Relaxed surfaces of Bi2Rh2Ir7Sn8Hg (R-3m)

Miller indices refer to the conventional cell with roughly a = 4.0 Å, c = 182.8 Å. A slab's termination, or an adsorbate's site, needn't be the most stable one. Unless it was free, the lattice is the bulk crystal's, which may come from another functional.

A (0 1 -1 11) slab (16 Bi, 8 Hg, 56 Ir, 16 Rh and 64 Sn atoms), relaxed in r2SCAN with the first 108 atoms held:
160
Lattice="3.9699 0 0 1.9849 62.2031 0 0 0 31.7842" pbc="T T F"
Rh 3.97 61.573 11.433
Ir 3.97 16.683 11.505
Sn 1.985 33.954 11.568
Sn 3.97 51.243 11.635
Sn 3.97 6.529 11.744
Bi 1.985 23.951 11.839
Ir 1.985 46.859 11.898
Ir 1.985 2.145 12.007
Ir 3.97 19.439 12.075
Sn 3.97 42.476 12.162
Bi 1.985 59.812 12.239
Sn 1.985 15.058 12.339
Rh 3.97 32.319 12.4
Ir 1.985 49.631 12.472
Ir 1.985 4.908 12.579
Rh 3.97 22.22 12.651
Sn 1.985 39.481 12.712
Bi 3.97 56.93 12.812
Sn 3.97 12.063 12.889
Ir 3.97 35.1 12.976
Ir 1.985 52.394 13.044
Ir 1.985 7.68 13.152
Bi 1.985 30.588 13.212
Sn 3.97 48.01 13.307
Sn 3.97 3.296 13.416
Sn 1.985 20.585 13.483
Ir 3.97 37.856 13.546
Rh 1.985 55.169 13.618
Ir 1.985 10.447 13.725
Hg 3.97 28.029 13.853
Sn 1.985 45.012 13.857
Sn 1.985 0.288 13.963
Sn 3.97 17.592 14.034
Ir 3.97 40.63 14.12
Ir 1.985 13.212 14.297
Sn 1.985 36.25 14.384
Sn 3.97 53.554 14.454
Sn 3.97 8.831 14.561
Hg 1.985 25.813 14.565
Ir 3.97 43.396 14.693
Rh 1.985 60.877 14.799
Ir 1.985 15.986 14.871
Sn 3.97 33.257 14.935
Sn 1.985 50.546 15.002
Sn 1.985 5.832 15.111
Bi 3.97 23.254 15.205
Ir 3.97 46.162 15.265
Ir 3.97 1.448 15.374
Ir 1.985 18.742 15.442
Sn 1.985 41.779 15.528
Bi 3.97 59.116 15.605
Sn 3.97 14.361 15.705
Rh 1.985 31.622 15.767
Ir 3.97 48.934 15.839
Ir 3.97 4.211 15.946
Rh 1.985 21.523 16.017
Sn 3.97 38.784 16.079
Bi 1.985 56.233 16.179
Sn 1.985 11.366 16.256
Ir 1.985 34.404 16.342
Ir 3.97 51.697 16.411
Ir 3.97 6.983 16.519
Bi 3.97 29.892 16.579
Sn 1.985 47.314 16.674
Sn 1.985 2.599 16.782
Sn 3.97 19.888 16.849
Ir 1.985 37.16 16.913
Rh 3.97 54.472 16.985
Ir 3.97 9.75 17.092
Hg 1.985 27.332 17.22
Sn 3.97 44.315 17.223
Sn 1.985 61.795 17.33
Sn 1.985 16.895 17.4
Ir 1.985 39.933 17.487
Ir 3.97 12.515 17.664
Sn 3.97 35.553 17.751
Sn 1.985 52.857 17.821
Sn 1.985 8.134 17.928
Hg 3.97 25.117 17.931
Ir 1.985 42.699 18.059
Ir 3.97 15.289 18.238
Rh 3.97 60.18 18.166
Sn 1.985 32.561 18.302
Sn 3.97 49.849 18.369
Sn 3.97 5.135 18.477
Bi 1.985 22.557 18.572
Ir 1.985 45.466 18.632
Ir 1.985 0.751 18.74
Ir 3.97 18.045 18.808
Sn 3.97 41.082 18.895
Bi 1.985 58.419 18.972
Sn 1.985 13.664 19.072
Rh 3.97 30.926 19.134
Ir 1.985 48.237 19.205
Ir 1.985 3.515 19.312
Rh 3.97 20.826 19.384
Sn 1.985 38.088 19.445
Bi 3.97 55.536 19.546
Sn 3.97 10.67 19.623
Ir 3.97 33.707 19.709
Ir 1.985 51 19.777
Ir 1.985 6.286 19.886
Bi 1.985 29.195 19.946
Sn 3.97 46.617 20.04
Sn 3.97 1.903 20.149
Sn 1.985 19.191 20.216
Ir 3.97 36.463 20.279
Rh 1.985 53.775 20.351
Sn 1.985 1.296 7.812
Rh 1.985 61.94 8.459
Ir 3.97 2.807 8.62
Sn 3.97 34.459 8.606
Sn 1.985 7.123 8.662
Bi 3.97 60.078 9.116
Ir 3.97 5.49 9.213
Rh 1.985 32.879 9.187
Ir 1.985 35.816 9.59
Sn 3.97 40.087 9.621
Ir 3.97 8.393 9.801
Sn 1.985 12.687 9.825
Bi 3.97 31.127 9.924
Sn 1.985 3.946 10.045
Ir 1.985 38.463 10.182
Ir 3.97 11.067 10.362
Hg 1.985 28.606 10.54
Sn 3.97 1.049 10.66
Ir 1.985 41.347 10.769
Sn 3.97 45.623 10.753
Sn 1.985 18.249 10.86
Ir 3.97 13.967 10.955
Sn 3.97 36.919 11.028
Sn 1.985 9.51 11.204
Hg 3.97 26.43 11.16
Ir 1.985 44.01 11.316
Ir 1.985 9.136 20.468
Hg 3.97 26.715 20.625
Sn 1.985 43.635 20.58
Sn 3.97 16.226 20.757
Ir 3.97 39.178 20.829
Sn 1.985 34.897 20.924
Sn 3.97 7.523 21.031
Ir 1.985 11.799 21.016
Sn 3.97 52.097 21.125
Hg 1.985 24.54 21.244
Ir 3.97 42.078 21.422
Ir 1.985 14.683 21.602
Sn 1.985 49.199 21.739
Bi 3.97 22.018 21.861
Sn 1.985 40.458 21.959
Ir 3.97 44.753 21.983
Sn 3.97 13.059 22.163
Ir 1.985 17.33 22.194
Rh 1.985 20.267 22.597
Ir 3.97 47.655 22.572
Bi 1.985 55.27 22.668
Sn 1.985 46.022 23.122
Sn 3.97 18.687 23.178
Ir 3.97 50.338 23.164
Rh 3.97 53.409 23.325
Sn 1.985 51.85 23.972

A (10-17) slab (12 Bi, 6 Hg, 42 Ir, 12 Rh and 48 Sn atoms), relaxed in r2SCAN with the first 54 atoms held:
120
Lattice="3.9699 0 0 -1.9849 61.4383 0 0 0 27.2092" pbc="T T F"
Sn 1.985 11.955 11.364
Sn 0 20.505 11.393
Rh 0 1.992 11.52
Ir 0 37.589 11.455
Sn 1.985 44.736 11.67
Sn 0 53.291 11.699
Rh 0 34.774 11.826
Rh 1.985 24.869 11.975
Sn 1.985 6.351 12.102
Sn 0 14.907 12.131
Ir 1.985 22.053 12.345
Rh 1.985 57.651 12.281
Sn 1.985 39.138 12.407
Sn 0 47.688 12.437
Hg 0 28.892 12.601
Ir 1.985 19.263 12.713
Ir 1.985 54.842 12.651
Bi 1.985 0.594 12.86
Sn 0 9.303 12.869
Ir 1.985 52.044 13.019
Ir 1.985 16.455 13.083
Bi 1.985 33.406 13.162
Sn 0 42.089 13.174
Sn 0 23.599 13.298
Ir 1.985 49.238 13.389
Ir 1.985 13.655 13.451
Sn 0 3.691 13.608
Sn 0 56.401 13.601
Ir 1.985 10.854 13.82
Ir 1.985 46.437 13.758
Sn 0 36.493 13.911
Sn 0 18.003 14.035
Bi 1.985 26.686 14.047
Ir 1.985 43.637 14.126
Ir 1.985 8.047 14.19
Sn 0 50.788 14.341
Bi 1.985 59.498 14.349
Ir 1.985 40.829 14.496
Ir 1.985 5.25 14.558
Hg 0 31.199 14.609
Sn 0 12.403 14.772
Sn 1.985 20.953 14.802
Rh 1.985 2.441 14.928
Ir 1.985 38.038 14.864
Sn 0 45.185 15.079
Sn 1.985 53.74 15.108
Rh 1.985 35.222 15.235
Rh 0 25.318 15.383
Sn 0 6.8 15.51
Sn 1.985 15.356 15.539
Rh 0 58.1 15.689
Ir 0 22.502 15.754
Sn 0 39.587 15.816
Sn 1.985 48.137 15.846
Bi 1.985 25.615 7.437
Bi 1.985 57.805 7.574
Sn 1.985 20.129 8.288
Sn 1.985 52.91 8.564
Hg 1.985 28.372 8.823
Rh 0 24.588 8.868
Sn 1.985 14.51 9.016
Ir 0 21.693 8.966
Rh 0 57.372 9.205
Ir 0 18.776 9.309
Sn 1.985 47.297 9.331
Ir 0 54.476 9.263
Ir 0 51.577 9.619
Ir 0 16.076 9.684
Sn 1.985 8.886 9.752
Sn 1.985 23.138 9.911
Ir 0 48.865 9.992
Ir 0 13.167 10.063
Sn 1.985 41.66 10.061
Sn 1.985 55.901 10.248
Ir 0 10.454 10.417
Ir 0 45.947 10.368
Sn 1.985 3.296 10.557
Sn 1.985 17.569 10.639
Ir 0 43.231 10.722
Ir 0 7.555 10.804
Bi 0 26.381 10.808
Sn 1.985 36.067 10.802
Sn 1.985 50.359 10.942
Hg 1.985 30.63 10.993
Ir 0 4.871 11.123
Ir 0 40.32 11.111
Bi 0 59.201 11.141
Bi 0 0.89 16.068
Ir 0 19.772 16.098
Ir 0 55.221 16.086
Hg 1.985 29.461 16.216
Sn 1.985 9.732 16.267
Sn 1.985 24.025 16.407
Bi 0 33.71 16.402
Ir 0 52.537 16.405
Ir 0 16.86 16.487
Sn 1.985 42.523 16.57
Sn 1.985 56.796 16.653
Ir 0 14.145 16.841
Ir 0 49.637 16.792
Sn 1.985 4.19 16.961
Sn 1.985 18.431 17.148
Ir 0 46.925 17.146
Ir 0 11.226 17.217
Sn 1.985 36.953 17.298
Ir 0 44.015 17.525
Sn 1.985 51.206 17.458
Ir 0 8.515 17.59
Ir 0 5.615 17.947
Sn 1.985 12.795 17.879
Ir 0 41.316 17.9
Rh 0 2.72 18.004
Ir 0 38.399 18.243
Sn 1.985 45.582 18.193
Rh 0 35.504 18.341
Hg 1.985 31.719 18.386
Sn 1.985 7.182 18.645
Sn 1.985 39.963 18.921
Bi 1.985 2.286 19.636
Bi 1.985 34.477 19.773
